Relaxed structures: WPd2

One point defect at a time was put into WPd2: Pd vacancy; W vacancy; Pd-on-W antisite. The perfect cell has 27 atoms. Its lattice was held, and the atoms relaxed.

WPd2 (Immm), relaxed in r2SCAN:
{"group": "Immm", "cell": {"a": 2.753, "b": 3.938, "c": 8.206}, "sites": [["Pd", "4i", 0, 0, 0.3349], ["W", "2a", 0, 0, 0]]}

WPd2 (Immm), relaxed in r2SCAN+rVV10:
{"group": "Immm", "cell": {"a": 2.745, "b": 3.924, "c": 8.178}, "sites": [["Pd", "4i", 0, 0, 0.3348], ["W", "2a", 0, 0, 0]]}

A neutral Pd vacancy in WPd2 (Immm), 27-atom cell, relaxed in r2SCAN:
{"group": "Imm2", "cell": {"a": 8.259, "b": 11.813, "c": 8.206}, "sites": [["Pd", "2b", 0, 0.5, 0.3208], ["Pd", "4c", 0.1666, 0, 0.8312], ["Pd", "4c", 0.1739, 0, 0.5023], ["Pd", "4d", 0, 0.1661, 0.3337], ["Pd", "4d", 0, 0.1674, 0.0017], ["Pd", "8e", 0.1644, 0.3367, 0.8347], ["Pd", "8e", 0.1664, 0.334, 0.501], ["W", "2b", 0, 0.5, 0.6649], ["W", "4c", 0.1664, 0, 0.1671], ["W", "4d", 0, 0.1675, 0.6677], ["W", "8e", 0.1674, 0.3337, 0.1655]]}

A neutral Pd vacancy in WPd2 (Immm), 27-atom cell, relaxed in PBEsol:
{"group": "Imm2", "cell": {"a": 8.227, "b": 11.737, "c": 8.164}, "sites": [["Pd", "2b", 0, 0.5, 0.3222], ["Pd", "4c", 0.1666, 0, 0.8309], ["Pd", "4c", 0.1735, 0, 0.502], ["Pd", "4d", 0, 0.1661, 0.3335], ["Pd", "4d", 0, 0.1674, 0.0018], ["Pd", "8e", 0.1646, 0.3364, 0.8344], ["Pd", "8e", 0.1664, 0.3339, 0.5012], ["W", "2b", 0, 0.5, 0.6653], ["W", "4c", 0.1662, 0, 0.167], ["W", "4d", 0, 0.1675, 0.6675], ["W", "8e", 0.1671, 0.3338, 0.1656]]}

A neutral Pd vacancy in WPd2 (Immm), 27-atom cell, relaxed in r2SCAN+rVV10:
{"group": "Imm2", "cell": {"a": 8.234, "b": 11.773, "c": 8.178}, "sites": [["Pd", "2b", 0, 0.5, 0.3215], ["Pd", "4c", 0.1665, 0, 0.8312], ["Pd", "4c", 0.1738, 0, 0.502], ["Pd", "4d", 0, 0.1662, 0.3337], ["Pd", "4d", 0, 0.1674, 0.0016], ["Pd", "8e", 0.1643, 0.3366, 0.8348], ["Pd", "8e", 0.1664, 0.334, 0.501], ["W", "2b", 0, 0.5, 0.6655], ["W", "4c", 0.1663, 0, 0.167], ["W", "4d", 0, 0.1675, 0.6677], ["W", "8e", 0.1672, 0.3339, 0.1654]]}

A neutral W vacancy in WPd2 (Immm), 27-atom cell, relaxed in r2SCAN:
{"group": "Immm", "cell": {"a": 8.206, "b": 8.259, "c": 11.813}, "sites": [["Pd", "4e", 0.163, 0.5, 0.5], ["Pd", "8m", 0.1661, 0.5, 0.1704], ["Pd", "8n", 0.1658, 0.1659, 0.5], ["Pd", "16o", 0.1643, 0.168, 0.1646], ["W", "4g", 0, 0.3416, 0], ["W", "4i", 0, 0, 0.3292], ["W", "8l", 0, 0.3318, 0.3351]]}

A neutral W vacancy in WPd2 (Immm), 27-atom cell, relaxed in PBEsol:
{"group": "Immm", "cell": {"a": 8.164, "b": 8.227, "c": 11.737}, "sites": [["Pd", "4e", 0.1628, 0.5, 0.5], ["Pd", "8m", 0.1659, 0.5, 0.1698], ["Pd", "8n", 0.1656, 0.1661, 0.5], ["Pd", "16o", 0.1644, 0.1677, 0.1648], ["W", "4g", 0, 0.3394, 0], ["W", "4i", 0, 0, 0.3294], ["W", "8l", 0, 0.3321, 0.3349]]}

A neutral W vacancy in WPd2 (Immm), 27-atom cell, relaxed in r2SCAN+rVV10:
{"group": "Immm", "cell": {"a": 8.178, "b": 8.234, "c": 11.773}, "sites": [["Pd", "4e", 0.1633, 0.5, 0.5], ["Pd", "8m", 0.1662, 0.5, 0.1703], ["Pd", "8n", 0.1658, 0.1659, 0.5], ["Pd", "16o", 0.1643, 0.1678, 0.1644], ["W", "4g", 0, 0.3407, 0], ["W", "4i", 0, 0, 0.3294], ["W", "8l", 0, 0.3319, 0.335]]}

A neutral Pd-on-W antisite in WPd2 (Immm), 27-atom cell, relaxed in r2SCAN:
{"group": "Immm", "cell": {"a": 8.206, "b": 8.259, "c": 11.813}, "sites": [["Pd", "2a", 0, 0, 0], ["Pd", "4e", 0.1607, 0.5, 0.5], ["Pd", "8m", 0.1649, 0.5, 0.1679], ["Pd", "8n", 0.1652, 0.1662, 0.5], ["Pd", "16o", 0.1662, 0.169, 0.1671], ["W", "4g", 0, 0.3393, 0], ["W", "4i", 0, 0, 0.3316], ["W", "8l", 0, 0.3317, 0.3342]]}

A neutral Pd-on-W antisite in WPd2 (Immm), 27-atom cell, relaxed in PBEsol:
{"group": "Immm", "cell": {"a": 8.164, "b": 8.227, "c": 11.737}, "sites": [["Pd", "2a", 0, 0, 0], ["Pd", "4e", 0.1607, 0.5, 0.5], ["Pd", "8m", 0.1646, 0.5, 0.1668], ["Pd", "8n", 0.165, 0.1667, 0.5], ["Pd", "16o", 0.1663, 0.1687, 0.1674], ["W", "4g", 0, 0.3355, 0], ["W", "4i", 0, 0, 0.332], ["W", "8l", 0, 0.3322, 0.3338]]}

A neutral Pd-on-W antisite in WPd2 (Immm), 27-atom cell, relaxed in r2SCAN+rVV10:
{"group": "Immm", "cell": {"a": 8.178, "b": 8.234, "c": 11.773}, "sites": [["Pd", "2a", 0, 0, 0], ["Pd", "4e", 0.1609, 0.5, 0.5], ["Pd", "8m", 0.165, 0.5, 0.1677], ["Pd", "8n", 0.1652, 0.1663, 0.5], ["Pd", "16o", 0.1663, 0.1688, 0.1671], ["W", "4g", 0, 0.3383, 0], ["W", "4i", 0, 0, 0.3317], ["W", "8l", 0, 0.3318, 0.334]]}
